Relaxed structures from a DFT study of Si3Ge (P-4m2) with In on 2.08% of the Ge sites (2.5×10²⁰ cm⁻³); ordered alloy, periodic array of neutral dopants, at the undoped r2SCAN lattice

They can include metastable forms, forms that only their symmetry keeps from distorting, and reference structures, such as a clean host or a free molecule. Many lattices were held, and may come from another functional.

A doped cell (47 Ge, 1 In and 144 Si atoms), relaxed in r2SCAN on the undoped crystal's lattice:
192
Lattice="15.5421 0 0 0 15.5421 0 0 0 16.4779" pbc="T T T"
In 0 0 0
Ge 7.771 0 -0.001
Ge 0 3.9 0.006
Ge 3.883 3.883 0
Ge 7.771 3.884 -0.001
Ge 11.66 3.883 0
Ge 0 7.771 0.001
Ge 3.884 7.771 0.001
Ge 7.771 7.771 0
Ge 11.659 7.771 0.001
Ge 0 11.642 0.006
Ge 3.883 11.66 0
Ge 7.771 11.659 -0.001
Ge 11.66 11.66 0
Si 3.878 1.942 1.403
Si 7.771 1.941 1.404
Si 11.664 1.942 1.403
Si 0 5.838 1.402
Si 3.885 5.826 1.4
Si 7.771 5.827 1.401
Si 11.657 5.826 1.4
Si 0 9.704 1.402
Si 3.885 9.717 1.4
Si 7.771 9.715 1.401
Si 11.657 9.717 1.4
Si 3.878 13.6 1.403
Si 7.771 13.601 1.404
Si 11.664 13.6 1.403
Si 0 2.036 1.489
Si 0 13.506 1.489
Si 5.823 1.945 2.745
Si 9.719 1.945 2.745
Si 1.945 5.828 2.746
Si 5.827 5.826 2.744
Si 9.715 5.826 2.744
Si 13.597 5.828 2.746
Si 1.945 9.714 2.746
Si 5.827 9.716 2.744
Si 9.715 9.716 2.744
Si 13.597 9.714 2.746
Si 5.823 13.597 2.745
Si 9.719 13.597 2.745
Si 1.951 1.97 2.777
Si 13.591 1.97 2.777
Si 1.951 13.572 2.777
Si 13.591 13.572 2.777
Si 1.943 0 4.091
Si 5.825 0 4.086
Si 9.717 0 4.086
Si 13.599 0 4.091
Si 1.961 3.901 4.117
Si 5.826 3.887 4.093
Si 9.716 3.887 4.093
Si 13.581 3.901 4.117
Si 1.946 7.771 4.089
Si 5.827 7.771 4.082
Si 9.715 7.771 4.082
Si 13.596 7.771 4.089
Si 1.961 11.641 4.117
Si 13.581 11.641 4.117
Si 5.826 11.656 4.093
Si 9.716 11.656 4.093
Ge 0 0 5.493
Ge 3.885 0 5.495
Ge 7.771 0 5.485
Ge 11.657 0 5.495
Ge 0 3.891 5.498
Ge 3.896 3.899 5.514
Ge 7.771 3.888 5.492
Ge 11.646 3.899 5.514
Ge 0 7.771 5.484
Ge 3.89 7.771 5.491
Ge 7.771 7.771 5.476
Ge 11.652 7.771 5.491
Ge 3.896 11.644 5.514
Ge 11.646 11.644 5.514
Ge 0 11.651 5.498
Ge 7.771 11.655 5.492
Si 0 1.944 6.896
Si 3.889 1.944 6.899
Si 7.771 1.942 6.889
Si 11.653 1.944 6.899
Si 0 5.835 6.897
Si 3.894 5.839 6.908
Si 7.771 5.837 6.884
Si 11.648 5.839 6.908
Si 0 9.707 6.897
Si 3.894 9.703 6.908
Si 7.771 9.705 6.884
Si 11.648 9.703 6.908
Si 0 13.598 6.896
Si 3.889 13.598 6.899
Si 7.771 13.601 6.889
Si 11.653 13.598 6.899
Si 1.944 1.944 8.239
Si 5.833 1.943 8.239
Si 9.709 1.943 8.239
Si 13.598 1.944 8.239
Si 1.943 5.833 8.239
Si 5.84 5.84 8.239
Si 9.702 5.84 8.239
Si 13.599 5.833 8.239
Si 1.943 9.709 8.239
Si 5.84 9.702 8.239
Si 9.702 9.702 8.239
Si 13.599 9.709 8.239
Si 1.944 13.598 8.239
Si 5.833 13.599 8.239
Si 9.709 13.599 8.239
Si 13.598 13.598 8.239
Si 1.944 0 9.581
Si 5.835 0 9.581
Si 9.707 0 9.581
Si 13.598 0 9.581
Si 1.944 3.889 9.579
Si 5.839 3.894 9.57
Si 9.703 3.894 9.57
Si 13.598 3.889 9.579
Si 1.942 7.771 9.589
Si 5.837 7.771 9.594
Si 9.705 7.771 9.594
Si 13.601 7.771 9.589
Si 5.839 11.648 9.57
Si 9.703 11.648 9.57
Si 1.944 11.653 9.579
Si 13.598 11.653 9.579
Ge 0 0 10.985
Ge 3.891 0 10.98
Ge 7.771 0 10.994
Ge 11.651 0 10.98
Ge 0 3.885 10.982
Ge 3.899 3.896 10.964
Ge 7.771 3.89 10.987
Ge 11.644 3.896 10.964
Ge 0 7.771 10.993
Ge 3.888 7.771 10.986
Ge 7.771 7.771 11.002
Ge 11.655 7.771 10.986
Ge 3.899 11.646 10.964
Ge 11.644 11.646 10.964
Ge 0 11.657 10.982
Ge 7.771 11.652 10.987
Si 0 1.943 12.387
Si 7.771 1.946 12.389
Si 3.901 1.961 12.36
Si 11.641 1.961 12.36
Si 0 5.825 12.392
Si 3.887 5.826 12.385
Si 7.771 5.827 12.396
Si 11.656 5.826 12.385
Si 0 9.717 12.392
Si 3.887 9.716 12.385
Si 7.771 9.715 12.396
Si 11.656 9.716 12.385
Si 0 13.599 12.387
Si 3.901 13.581 12.36
Si 7.771 13.596 12.389
Si 11.641 13.581 12.36
Si 5.828 1.945 13.732
Si 9.714 1.945 13.732
Si 1.97 1.951 13.7
Si 13.572 1.951 13.7
Si 1.945 5.823 13.733
Si 5.826 5.827 13.734
Si 9.716 5.827 13.734
Si 13.597 5.823 13.733
Si 1.945 9.719 13.733
Si 5.826 9.715 13.734
Si 9.716 9.715 13.734
Si 13.597 9.719 13.733
Si 1.97 13.591 13.7
Si 5.828 13.597 13.732
Si 9.714 13.597 13.732
Si 13.572 13.591 13.7
Si 2.036 0 14.989
Si 13.506 0 14.989
Si 5.838 0 15.076
Si 9.704 0 15.076
Si 1.942 3.878 15.075
Si 5.826 3.885 15.078
Si 9.717 3.885 15.078
Si 13.6 3.878 15.075
Si 1.941 7.771 15.074
Si 5.827 7.771 15.076
Si 9.715 7.771 15.076
Si 13.601 7.771 15.074
Si 1.942 11.664 15.075
Si 5.826 11.657 15.078
Si 9.717 11.657 15.078
Si 13.6 11.664 15.075
Ge 3.9 0 16.472
Ge 11.642 0 16.472
